Relaxed structures: Cmcm SnSe(010) on P4/nmm PrOCl(001)

1 cell of SnSe(010) on 1 of PrOCl(001), with [100] along [100]; the film is strained by −3.8% and −4.4% in the plane and +2.4% along its normal. The learned potential PET-MAD placed the film on the substrate, for up to three pairs of terminations. DFT then relaxed up to 6 Å on each side of the interface, with the rest of the substrate held and the rest of the film rigid, and the same atoms of each slab alone.

The interface (6 Cl, 6 O, 6 Pr, 8 Se and 8 Sn atoms), relaxed in r2SCAN+rVV10:
34
Lattice="4.0679 0 0 0 4.0679 0 0 0 57.6" pbc="T T F"
Cl 2.034 0.002 7.209
Pr 0.004 2.033 8.633
O 0.006 0.001 9.863
O 2.038 2.034 9.86
Pr 2.035 0.001 11.083
Cl 0 2.034 12.457
Cl 2.034 0 14.205
Pr 0 2.034 15.534
O 0 0 16.733
O 2.034 2.034 16.733
Pr 2.034 0 17.932
Cl 0 2.034 19.261
Cl 2.034 0 21.008
Pr 0.001 2.028 22.344
O 2.035 2.028 23.544
O 0.001 4.061 23.544
Pr 2.035 4.061 24.746
Cl 0.001 2.021 26.126
Sn 2.034 3.979 28.969
Se 0.002 1.955 29.578
Se 2.04 3.987 31.688
Sn 0.006 1.939 32.291
Sn 4.067 3.955 35.142
Se 2.038 1.941 35.534
Se 0.004 3.974 37.901
Sn 2.031 1.916 38.292
Sn 2.034 3.955 41.149
Se 0.004 1.941 41.542
Se 2.038 3.974 43.909
Sn 4.065 1.916 44.3
Sn 4.04 3.936 47.173
Se 2.03 1.943 47.602
Se 0 3.982 49.913
Sn 2.025 1.926 50.345

The strained slab of Cmcm SnSe(010) alone (8 Se and 8 Sn atoms), relaxed in r2SCAN+rVV10:
16
Lattice="4.0679 0 0 0 4.0679 0 0 0 34.56" pbc="T T F"
Sn 2.033 3.923 6.569
Se 0.004 1.904 7.153
Se 2.039 3.933 9.287
Sn 0.017 1.888 9.881
Sn 4.062 3.923 12.703
Se 2.033 1.909 13.095
Se 4.067 3.942 15.462
Sn 2.026 1.884 15.854
Sn 2.028 3.923 18.71
Se 4.067 1.909 19.103
Se 2.033 3.942 21.47
Sn 4.059 1.884 21.861
Sn 4.035 3.904 24.734
Se 2.025 1.911 25.163
Se 4.063 3.949 27.474
Sn 2.02 1.894 27.906
